Relaxed structures: amorphous B39H35N26 at 1.960 g/cm³

A learned potential made each cell by melting and quenching, and DFT then relaxed it at 0 K.

A cell of the glass, at a fixed density (B52H47N35), relaxed in r2SCAN+rVV10:
134
Lattice="9.767 0 0 0 9.767 0 0 0 9.767" pbc="T T T"
B 9.359 5.368 0.093
H 2.181 5.253 0.282
H 2.044 2.126 0.442
B 0.097 3.721 0.4
N 4.761 9.401 0.372
H 5.451 8.675 0.547
N 0.011 0.253 0.552
H 7.254 1.836 0.59
B 8.179 4.199 0.649
B 1.336 9.584 0.713
B 3.1 1.737 0.81
H 5.617 3.774 0.789
B 1.139 5.1 0.823
B 4.25 6.489 0.83
N 3.282 7.535 0.833
H 7.267 6.579 0.919
N 6.352 1.547 0.954
B 5.264 2.679 1.109
H 0.299 7.546 1.158
H 9.138 0.105 1.329
B 8.149 5.854 1.266
H 4.444 9.685 1.313
B 0.049 6.422 1.385
H 7.793 8.089 1.73
H 6.499 1.039 1.826
B 8.965 3.186 1.855
H 5.844 5.747 1.903
H 8.736 2.038 2.039
B 0.838 3.802 1.973
N 4.86 5.94 2.086
B 2.905 8.107 2.063
N 1.807 9.14 2.085
N 3.338 1.324 2.201
H 1.607 2.894 2.305
B 4.224 2.516 2.409
B 7.915 4.502 2.362
B 0.874 5.437 2.543
N 8.102 8.683 2.485
H 1.001 8.758 2.586
H 7.398 9.389 2.742
N 3.576 3.704 2.941
H 6.861 4.307 2.909
B 8.938 5.838 2.87
B 2.229 0.657 3.03
H 1.189 1.272 3.176
B 9.433 4.214 3.191
B 4.414 4.836 3.238
H 1.704 5.918 3.249
N 3.66 7.873 3.246
B 2.254 3.619 3.341
B 4.532 6.725 3.328
H 5.069 0.139 3.385
H 5.469 2.395 3.66
B 8.59 8.086 3.697
N 5.952 0.282 3.864
H 3.664 5.732 3.862
H 8.036 2.06 3.995
N 8.612 6.684 4.028
H 6.542 6.96 4.236
N 2.625 0.03 4.399
H 8.986 0.203 4.403
B 5.613 4.945 4.413
N 5.6 6.594 4.436
B 3.451 8.639 4.437
B 5.993 1.641 4.498
H 6.071 9.291 4.528
N 1.658 3.636 4.6
B 0.216 3.745 4.701
N 8.964 9.009 4.718
N 7.438 2.103 4.825
B 8.51 6.202 5.407
B 7.41 3.513 5.541
N 6.103 4.217 5.511
B 2.067 0.44 5.619
H 9.384 1.317 5.708
B 4.945 7.121 5.683
N 4.074 8.195 5.664
H 4.334 1.341 5.825
H 1.742 1.549 5.811
B 8.753 4.479 5.811
N 5.197 1.885 5.86
B 2.352 3.731 5.873
H 1.295 7.299 5.869
B 8.18 8.73 5.885
N 3.724 4.174 6.006
B 7.948 1.464 6.164
B 5.018 3.443 6.167
N 7.988 7.316 6.263
B 0.136 3.441 6.487
B 3.656 5.446 6.513
N 7.546 0.052 6.564
H 2.669 6.073 6.629
B 9.507 1.83 6.82
H 5.735 5.55 6.815
B 1.264 7.998 6.829
N 1.991 9.281 6.821
N 1.493 3.683 6.946
N 4.947 6.22 6.874
B 3.611 8.848 6.962
H 4.055 0.181 7.084
B 8.282 3.057 7.059
B 5.735 1.853 7.312
B 7.483 7.12 7.577
N 5.282 3.194 7.726
H 3.281 2.17 7.768
H 1.07 5.376 7.755
B 6.836 9.543 7.772
H 1.825 3.556 7.887
N 0.385 1.027 7.984
H 7.371 6.014 8.02
N 0.558 7.552 8.018
B 1.586 0.24 8.086
H 7.996 3.268 8.175
H 5.971 3.729 8.246
B 4.555 6.839 8.189
N 3.82 8.008 8.172
N 5.999 0.827 8.252
B 0.456 6.194 8.292
N 7.027 8.225 8.348
B 3.951 2.866 8.51
H 0.124 8.229 8.644
H 9.018 5.768 8.717
H 3.384 3.898 8.802
H 8.241 1.374 9.118
B 9.336 0.943 9.156
H 6.604 7.965 9.222
H 0.418 3.003 9.298
N 2.207 9.547 9.346
H 5.474 5.314 9.379
N 4.883 6.134 9.384
B 3.42 8.597 9.47
B 5.378 0.937 9.611
N 4.282 2.04 9.749
H 7.323 3.843 9.701

A cell of the glass, at a fixed density (B52H46N34), relaxed in r2SCAN+rVV10:
132
Lattice="9.7223 0 0 0 9.7223 0 0 0 9.7223" pbc="T T T"
N 0.894 0.122 0.042
N 0.122 2.575 0.032
H 2.314 1.866 0.161
B 3.299 6.939 0.331
H 8.417 0.365 0.542
H 6.287 3.21 0.463
B 0.905 1.474 0.613
H 7.118 5.963 0.638
B 1.943 9.016 0.574
B 4.236 4.723 0.691
N 3.828 3.386 0.796
N 7.138 3.678 0.756
B 0.175 3.878 0.942
H 6.968 0.958 1.191
H 1.283 4.25 1.203
H 4.855 9.294 1.157
N 7.837 0.47 1.359
B 6.808 5.026 1.379
H 6.531 7.647 1.521
N 5.259 5.164 1.713
N 3.855 7.302 1.681
N 2.645 9.425 1.733
H 5.34 2.003 1.941
B 3.991 8.84 1.885
H 3.469 1.617 1.975
B 4.265 2.552 1.979
H 0.32 9.055 1.983
N 1.132 1.621 2.067
H 8.391 3.124 2.142
N 9.295 3.592 2.312
H 3.026 7.099 2.253
B 2.336 0.922 2.449
H 5.144 4.435 2.432
N 0.126 6.27 2.446
B 4.971 6.526 2.398
N 6.21 7.431 2.469
B 8.925 7.322 2.597
B 8.099 9.572 2.566
N 7.511 5.26 2.739
N 9.357 8.763 2.679
B 0.672 2.726 2.838
B 9.029 4.966 2.953
H 4.131 3.133 3.05
H 2.225 5.65 3.138
B 7.454 6.741 3.141
B 1.348 6.468 3.185
B 5.95 8.727 3.168
H 7.058 4.631 3.413
N 4.517 9.012 3.408
H 4.655 6.361 3.541
N 7.013 9.519 3.539
H 6.468 2.826 3.589
N 2.699 0.988 3.955
N 1.299 3.121 4.044
N 1.515 7.64 4.04
H 4.072 8.255 3.955
B 4.129 0.545 4.148
H 3.776 4.492 4.147
B 0.292 8.622 4.112
H 2.016 0.312 4.341
N 9.328 4.962 4.416
H 9.058 1.808 4.596
B 2.317 2.309 4.646
H 0.561 9.707 4.554
B 6.543 2.324 4.666
N 7.514 6.691 4.729
B 6.854 0.63 4.764
B 0.77 4.243 4.815
H 9.218 8.139 4.831
H 3.564 5.92 4.999
B 2.421 7.921 5.028
B 5.216 1.219 5.15
N 3.845 4.943 5.057
H 7.491 7.623 5.148
H 6.696 6.216 5.151
B 8.079 1.712 5.252
B 8.775 5.947 5.26
N 2.939 2.691 5.818
H 5.999 8.33 5.827
H 7.869 4.088 5.873
N 1.487 4.722 5.92
B 5.045 4.657 5.864
B 5.584 3.084 6.025
B 7.339 3.055 5.987
B 2.829 4.164 6.116
H 1.985 8.823 6.109
B 7.797 0.303 6.198
B 3.283 8.579 6.171
H 8.64 9.2 6.237
B 6.09 9.469 6.189
B 4.339 0.241 6.427
B 4.098 1.993 6.378
N 9.361 6.281 6.512
H 5.214 6.65 6.524
N 5.633 5.723 6.602
B 0.925 5.683 6.787
B 7.949 1.821 7.045
H 3.353 4.535 7.136
H 3.367 7.846 7.118
B 6.644 3.033 7.547
H 8.931 2 7.636
H 0.098 3.532 7.555
B 6.738 5.64 7.564
B 8.826 7.139 7.569
B 7.048 0.398 7.73
H 9.717 0.449 7.721
B 4.963 2.73 7.682
B 5.395 9.671 7.832
B 4.206 1.181 7.901
N 7.469 6.893 7.925
N 1.65 6.079 7.96
N 7.087 4.39 8.124
H 4.535 3.66 8.237
N 0.087 7.967 8.321
H 6.96 7.612 8.427
B 5.883 1.521 8.499
H 5.226 8.703 8.52
H 7.69 9.481 8.514
H 3.255 1.023 8.584
B 0.54 3.6 8.644
B 2.518 5.136 8.625
B 1.337 7.298 8.602
B 0.248 9.386 8.553
N 2.016 3.812 8.823
B 7.797 4.324 9.362
N 3.581 5.651 9.522
H 9.447 5.703 9.518
H 8.869 2.304 9.628
N 9.246 4.71 9.56
N 2.265 7.797 9.597
H 5.978 1.559 9.674
B 2.731 2.996 9.706

A cell of the glass, at a fixed density (B52H47N35), relaxed in r2SCAN+rVV10:
134
Lattice="9.767 0 0 0 9.767 0 0 0 9.767" pbc="T T T"
B 9.538 9.219 0.09
N 4.644 2.041 0.222
B 5.493 3.36 0.215
N 4.198 9.424 0.235
H 6.416 7.563 0.32
B 8.096 3.42 0.431
H 0.393 8.267 0.375
H 1.679 0.239 0.476
B 0.621 1.999 0.508
B 1.982 5.104 0.504
N 6.594 0.494 0.597
H 3.715 2.264 0.633
H 2.685 7.733 0.572
H 9.668 6.6 0.744
B 5.179 0.734 0.78
H 3.818 8.784 0.927
B 3.678 5.388 1.05
B 5.318 4.656 1.215
B 0.918 6.238 1.212
B 2.537 6.74 1.164
N 8.129 4.395 1.507
H 8.995 0.936 1.607
B 1.789 2.361 1.612
N 8.814 9.693 1.591
B 7.32 9.753 1.683
B 2.545 3.903 1.77
B 6.849 5.202 1.756
H 2.393 1.353 1.959
H 4.968 1.036 2.051
B 1.127 4.89 2.141
H 6.415 7.297 2.072
N 7.113 6.58 2.204
H 0.79 8.495 2.284
B 9.168 4.72 2.441
B 3.939 4.595 2.549
B 3.449 6.247 2.592
B 1.719 6.484 2.735
B 9.627 9.047 2.738
B 1.129 3.343 2.775
H 3.204 0.057 2.869
B 5.576 4.222 2.911
N 6.623 9.437 2.885
H 3.949 8.311 2.98
B 5.315 0.322 3.085
H 7.588 2.601 3.06
B 8.138 6.777 3.122
H 4.313 6.888 3.098
H 0.751 1.16 3.217
H 5.49 2.977 3.212
B 2.462 5.029 3.349
N 3.973 9.293 3.294
N 8.784 5.546 3.604
H 1.317 7.157 3.628
N 8.625 8.141 3.633
N 0.431 0.342 3.758
H 3.374 2.077 3.768
B 6.756 3.092 3.76
H 5.317 1.212 3.889
H 1.092 3.198 3.941
H 5.725 4.874 3.896
B 7.467 9.112 4.024
H 1.298 0.022 4.193
H 8.083 0.624 4.314
H 3.791 9.291 4.323
H 9.483 2.742 4.454
H 2.215 4.871 4.478
H 5.777 6.394 4.465
H 9.153 7.915 4.477
B 9.215 0.735 4.882
B 3.135 2.496 4.865
B 8.637 5.358 5.015
H 6.99 8.991 5.082
N 6.849 2.993 5.183
N 9.345 2.199 5.306
H 4.059 4.819 5.347
H 4.817 0.464 5.442
B 6.378 6.74 5.421
H 3.699 7.556 5.518
N 2.213 1.703 5.712
B 3.988 3.659 5.669
N 7.702 6.283 5.723
H 2.045 8.202 5.816
H 9.238 9.749 5.816
B 8.085 2.72 5.945
B 5.619 3.281 5.959
N 4.143 9.753 6.032
B 0.035 4.867 6.175
B 0.959 2.434 6.27
N 5.777 7.682 6.302
B 4.366 8.224 6.3
B 2.946 0.721 6.458
N 1.055 3.959 6.455
H 0.679 8.71 6.647
N 1.525 8.138 6.696
B 8.491 6.883 6.804
N 9.76 6.168 6.949
B 1.285 6.71 7.018
N 3.406 3.664 7.247
N 2.442 5.935 7.266
B 6.617 8.275 7.259
H 3.201 2.681 7.423
N 8.119 2.81 7.367
N 5.77 3.393 7.356
B 2.132 4.47 7.404
N 7.999 8.018 7.516
H 5.413 0.184 7.596
N 0.578 1.837 7.605
H 5.604 5.941 7.716
N 2.511 0.343 7.8
B 3.637 6.467 7.753
N 3.815 7.924 7.837
B 2.434 8.622 7.931
B 4.635 4.076 7.982
B 6.936 3.133 8.073
B 9.176 2.356 8.224
N 4.779 5.589 8.213
N 5.93 9.261 8.162
H 7.996 0.461 8.28
B 1.332 0.92 8.314
B 8.388 8.963 8.682
H 0.571 4.675 8.81
H 1.821 8.254 8.882
B 4.86 8.407 8.923
H 4.448 1.838 9.002
N 1.55 4.423 8.954
B 7.029 9.672 9.11
H 1.525 3.437 9.213
H 4.512 3.8 9.187
H 3.41 0.117 9.532
N 6.866 3.225 9.476
N 0.892 0.606 9.717
N 9.203 2.61 9.67
N 5.49 7.335 9.744
B 5.06 5.961 9.756

A cell of the glass, at a fixed density (B52H47N35), relaxed in r2SCAN+rVV10:
134
Lattice="9.767 0 0 0 9.767 0 0 0 9.767" pbc="T T T"
B 7.354 7.471 0.047
B 8.553 0.656 0.073
H 5.189 0.082 0.36
B 4.96 1.243 0.456
H 6.977 8.508 0.473
H 3.671 5.151 0.579
B 6.645 6.054 0.641
N 3.439 1.504 0.679
H 7.117 4.816 0.652
H 1.363 7.125 0.801
H 4.24 8.089 0.942
H 3.341 2.467 1.045
B 9.03 3.795 1.016
H 1.16 4.717 0.992
H 7.764 6.649 1.022
B 7.019 2.288 1.171
N 9.163 0.422 1.337
B 0.82 1.014 1.258
H 1.749 8.829 1.34
H 5.778 6.21 1.392
N 5.688 1.972 1.603
N 0.455 4.269 1.563
N 7.957 3.192 1.775
H 9.219 7.854 1.763
B 3.12 0.541 1.866
N 1.768 9.718 1.852
H 0.931 1.954 1.976
H 8.744 1.051 2.081
H 5.244 4.803 2.297
H 0.766 3.79 2.435
B 9.099 8.891 2.41
N 4.121 0.474 2.823
B 5 1.64 2.833
H 0.546 5.435 3.059
B 7.962 2.952 3.247
N 7.742 8.94 3.184
N 5.371 5.093 3.275
B 4.74 6.515 3.343
B 6.833 7.798 3.29
B 0.795 9.212 3.272
N 7.451 6.427 3.36
N 3.336 6.482 3.415
N 5.396 7.786 3.351
B 6.869 5.164 3.544
B 2.853 7.839 3.55
N 8.39 1.605 3.619
B 2.524 5.34 3.594
H 8.441 6.459 3.554
B 4.19 8.886 3.647
N 3.036 4.036 3.687
N 1.461 7.982 3.757
B 7.56 0.406 3.927
N 1.065 5.54 3.95
N 4.998 2.548 4.048
N 0.727 3.048 4.051
N 7.51 3.981 4.09
B 4.476 4.057 4.096
N 0.885 0.563 4.343
B 9.743 1.804 4.272
H 5.979 2.65 4.325
H 1.867 0.834 4.431
B 0.772 6.948 4.392
B 2.13 3.176 4.528
H 5.724 9.607 4.742
H 4.272 9.143 4.84
N 6.517 0.487 4.894
B 0.613 4.289 4.876
B 4.235 2.087 5.28
H 4.597 4.376 5.264
N 9.465 7.082 5.333
N 2.847 2.215 5.429
H 9.336 1.795 5.528
B 7.87 3.966 5.588
H 1.693 4.189 5.597
B 8.589 8.207 5.615
H 7.424 7.904 5.691
B 0.273 0.665 5.766
N 9.251 4.592 5.783
H 6.503 5.756 5.871
H 2.039 6.05 5.856
H 4.858 7.022 5.96
H 7.706 2.874 6.07
B 9.166 5.935 6.131
N 8.987 9.458 6.126
B 6.291 1.056 6.181
H 2.538 8.985 6.179
N 5.036 1.714 6.399
H 5.854 4.411 6.449
N 6.755 4.9 6.39
B 2.276 1.781 6.722
N 1.036 1.206 6.918
B 2.47 6.488 6.851
B 4.123 7.052 6.905
B 2.794 8.208 7.028
B 8.33 0.161 7.307
N 7.099 0.856 7.367
H 4.033 4.488 7.43
N 8.583 6.085 7.568
H 7.566 8.224 7.573
B 4.453 1.813 7.686
B 7.263 5.382 7.719
B 3.653 5.574 7.772
H 0.401 7.748 7.763
N 3.086 1.886 7.934
B 1.518 7.446 7.981
H 4.988 9.239 7.977
H 9.294 2.432 8.063
B 4.196 8.361 8.084
B 0.291 1.503 8.184
H 9.345 5.736 8.166
B 7.799 7.241 8.162
B 2.02 5.801 8.421
H 1.243 4.88 8.509
B 4.711 6.768 8.527
N 9.137 0.189 8.566
B 6.705 1.446 8.592
H 7.447 4.211 8.56
H 0.042 9.184 8.61
B 2.61 8.565 8.742
N 5.347 1.937 8.841
B 6.314 6.476 8.783
H 5.377 2.946 9.047
H 2.235 9.672 9.081
B 2.567 1.48 9.206
B 6.551 4.845 9.214
H 5.519 4.289 9.298
H 8.518 7.572 9.288
N 1.137 1.692 9.523
B 3.432 5.958 9.48
H 8.913 3.926 9.602
B 2.096 7.106 9.621
N 7.497 1.576 9.735
H 1.046 2.691 9.746
B 3.772 7.681 9.696

A cell of the glass, at a fixed density (B52H46N34), relaxed in r2SCAN+rVV10:
132
Lattice="9.7223 0 0 0 9.7223 0 0 0 9.7223" pbc="T T T"
N 8.281 6.536 0.043
N 6.21 5.062 0.115
B 3.229 1.77 0.162
B 5.552 7.642 0.204
B 3.369 3.64 0.341
B 6.837 6.478 0.346
N 0.622 5.507 0.412
B 1.019 7.054 0.49
B 8.828 2.989 0.641
H 1.063 0.391 0.672
H 6.928 0.95 0.725
H 3.759 6.514 0.654
B 1.487 4.291 0.799
H 2.091 7.284 0.92
B 1.687 1.371 0.954
H 5.804 4.669 0.972
H 7.886 2.416 1.077
H 5.497 2.036 1.201
B 0.681 2.8 1.21
B 9.292 6.393 1.188
H 8.772 8.689 1.25
N 5.268 8.789 1.216
B 4.354 2.283 1.377
B 3.208 1.014 1.788
H 6.669 6.648 1.835
B 9.57 7.991 1.808
B 2.731 4.684 1.881
H 2.925 5.846 1.994
B 3.984 9.166 2.061
B 4.095 3.733 2.209
H 8.357 0.741 2.338
H 3.407 8.138 2.344
B 1.249 3.868 2.457
H 5.032 4.363 2.563
N 8.752 6.688 2.563
B 5.887 9.026 2.579
H 6.335 0.58 2.695
B 1.801 2.084 2.688
N 0.812 8.641 2.66
H 0.693 9.627 2.827
H 7.094 2.261 2.92
B 7.27 6.877 2.93
B 3.658 2.218 2.974
H 6.481 4.776 3.014
B 7.533 1.149 3.086
H 0.412 4.427 3.114
H 1.777 6.725 3.11
H 4.71 9.366 3.203
B 2.704 3.613 3.284
H 9.362 6.361 3.307
B 1.734 7.885 3.355
N 6.744 8.208 3.459
H 1.204 1.545 3.578
H 3.519 6.285 3.646
N 6.725 5.45 3.739
H 4.223 1.803 3.931
H 5.81 5.771 4.118
N 7.767 0.853 4.602
N 3.896 6.348 4.59
N 2.389 8.356 4.571
N 2.671 4.083 4.803
B 7.546 4.78 4.826
B 6.989 9.021 4.758
H 0.132 7.175 4.87
B 7.083 2.149 5.036
N 7.903 3.391 5.007
H 1.547 5.993 5.201
B 3.382 7.552 5.242
B 9.345 8.181 5.168
N 0.243 9.432 5.167
B 9.128 0.856 5.288
H 2.789 3.218 5.336
B 1.443 4.824 5.307
B 3.771 5.091 5.314
B 1.662 9.282 5.312
N 5.818 2.064 5.639
B 9.177 3.205 5.689
N 8.069 5.738 5.719
N 7.974 8.21 5.694
N 5.798 9.277 5.657
H 5.442 2.929 6.02
N 0.306 4.355 5.981
B 7.311 6.912 6.038
B 5.319 0.807 6.13
N 9.575 1.918 6.125
H 2.212 0.163 6.236
B 5.277 8.08 6.294
N 4.398 4.824 6.515
B 9.174 5.418 6.521
N 3.838 8.041 6.526
H 7.942 8.798 6.535
N 6.035 6.911 6.56
H 1.199 7.431 6.719
N 4.183 0.79 7.13
H 3.652 1.664 7.057
B 3.344 9.255 7.115
H 3.111 3.073 7.156
H 6.492 4.848 7.225
B 5.535 5.605 7.253
H 7.203 0.883 7.406
B 0.536 1.683 7.44
B 3.778 3.986 7.526
H 1.169 3.584 7.702
B 1.116 6.797 7.749
N 9.454 6.04 7.782
H 9.165 0.021 7.895
N 0.408 0.322 7.936
H 2.107 6.139 7.959
H 8.164 8.133 8.106
N 1.189 2.683 8.163
B 7.269 1.487 8.475
N 2.732 9.191 8.511
H 5.478 2.713 8.629
N 6.487 2.759 8.65
B 8.908 7.327 8.59
B 1.216 9.136 8.594
H 8.43 1.706 8.696
H 3.734 7.002 8.809
H 5.698 8.384 8.839
B 3.969 0.564 8.884
N 3.985 4.305 8.876
B 4.992 5.441 8.897
N 0.661 7.792 8.914
H 2.995 8.313 8.944
B 7.041 3.917 9.208
B 9.157 5.274 9.206
N 8.475 4.009 9.41
N 6.822 0.44 9.567
B 1.758 2.73 9.554
N 4.352 6.727 9.568
H 7.523 9.42 9.634
B 5.412 9.525 9.583

A cell of the glass, at a fixed density (B52H47N35), relaxed in r2SCAN+rVV10:
134
Lattice="9.767 0 0 0 9.767 0 0 0 9.767" pbc="T T T"
B 2.879 4.931 0.12
B 3.587 9.642 0.073
H 0.106 3.99 0.225
N 3.35 3.439 0.318
N 3.609 8.29 0.277
B 9.438 1.455 0.401
B 0.804 0.151 0.493
N 6.348 0.592 0.486
B 6.378 2.046 0.528
B 2.412 0.813 0.712
B 0.528 2.98 0.659
N 5.949 4.872 0.742
B 2.269 2.539 0.817
B 4.961 6.035 0.783
H 2.853 7.882 0.813
H 8.152 7.113 0.854
H 4.147 3.423 0.953
B 0.88 6.068 1.189
N 2.256 5.641 1.254
H 6.572 8.486 1.699
B 6.581 9.677 1.741
N 6.392 2.675 1.829
B 9.605 0.514 1.915
B 6.133 4.057 1.895
B 9.435 2.251 1.956
B 1.539 0.108 2.106
B 1.318 2.886 2.199
N 4.484 6.212 2.169
B 2.487 1.582 2.257
H 8.544 2.89 2.323
H 8.829 9.476 2.257
B 3.086 6.113 2.36
N 0.203 6.196 2.443
H 6.689 6.575 2.395
H 4.656 8.399 2.356
H 8.962 6.174 2.481
H 1.83 8.84 2.6
H 3.506 1.726 2.868
N 6.794 0.549 3.008
H 1.472 3.863 3.005
B 5.733 6.179 3.034
H 4.38 0.054 3.131
B 0.858 1.459 3.071
B 6.825 1.969 3.067
H 8.147 7.924 3.13
N 6.005 4.645 3.268
N 4.404 8.81 3.26
H 3.444 8.494 3.419
N 2.389 6.54 3.525
B 0.989 6.261 3.641
H 5.148 4.228 3.663
B 0.685 3.084 3.841
H 9.45 3.672 3.835
H 3.135 3.563 3.97
N 7.99 8.06 4.13
B 7.131 4.226 4.197
B 6.882 9.398 4.248
N 7.28 2.763 4.253
H 2.905 6.672 4.389
N 5.815 6.901 4.415
B 5.432 8.468 4.435
H 3.072 1.379 4.516
H 8.914 8.229 4.537
N 7.856 5.34 4.735
B 7.312 6.771 4.721
B 1.071 1.796 4.865
N 0.522 5.968 4.944
H 4.007 4.942 5.03
H 5.127 1.919 5.103
B 3.483 3.855 5.075
H 2.313 8.948 5.139
N 2.466 1.415 5.337
B 9.161 5.206 5.414
N 7.296 0.541 5.465
B 7.436 1.971 5.46
B 5.028 6.285 5.523
H 0.179 1.465 5.604
B 1.001 3.598 5.736
H 1.226 6.107 5.663
B 4.489 8.446 5.824
B 4.784 2.802 5.856
B 2.615 0.006 5.982
H 5.509 5.332 6.011
H 5.588 3.644 6.086
N 4.038 7.113 6.117
H 7.534 7.072 6.134
B 3.105 2.533 6.211
N 2.335 3.876 6.206
N 9.524 4.041 6.23
H 9.018 9.143 6.49
N 9.475 8.247 6.635
N 3.994 9.566 6.57
B 6.75 9.721 6.612
H 6.653 8.563 6.719
N 7.58 2.587 6.827
H 9.03 6.03 6.842
B 8.58 7.136 7.011
B 4.631 0.89 7.131
B 1.008 8.276 7.146
H 0.88 0.578 7.163
N 4.103 2.193 7.198
B 8.582 3.52 7.179
B 3.158 6.562 7.19
N 1.614 9.642 7.18
B 2.942 4.867 7.351
H 6.772 5.291 7.366
N 1.743 7.13 7.583
N 6.131 0.727 7.738
H 3.974 4.335 7.668
B 6.695 2.139 7.876
H 5.257 5.507 7.881
H 2.138 0.013 8.04
N 6.241 5.527 8.207
H 1.418 1.94 8.325
H 8.606 3.94 8.302
H 3.938 6.823 8.336
N 8.066 7.258 8.403
N 2.005 4.93 8.6
B 1.241 6.229 8.559
B 6.678 7.111 8.575
H 1.338 4.162 8.693
N 5.793 8.135 8.918
B 5.955 9.616 9.044
H 4.413 0.309 9.073
N 6.416 2.903 9.079
H 3.704 3.11 9.165
B 6.295 4.355 9.248
H 8.503 1.422 9.451
B 1.241 1.706 9.479
B 4.639 7.389 9.503
H 3.961 5.433 9.634
B 8.765 6.98 9.6
N 0.311 6.421 9.655
H 0.638 8.911 9.657
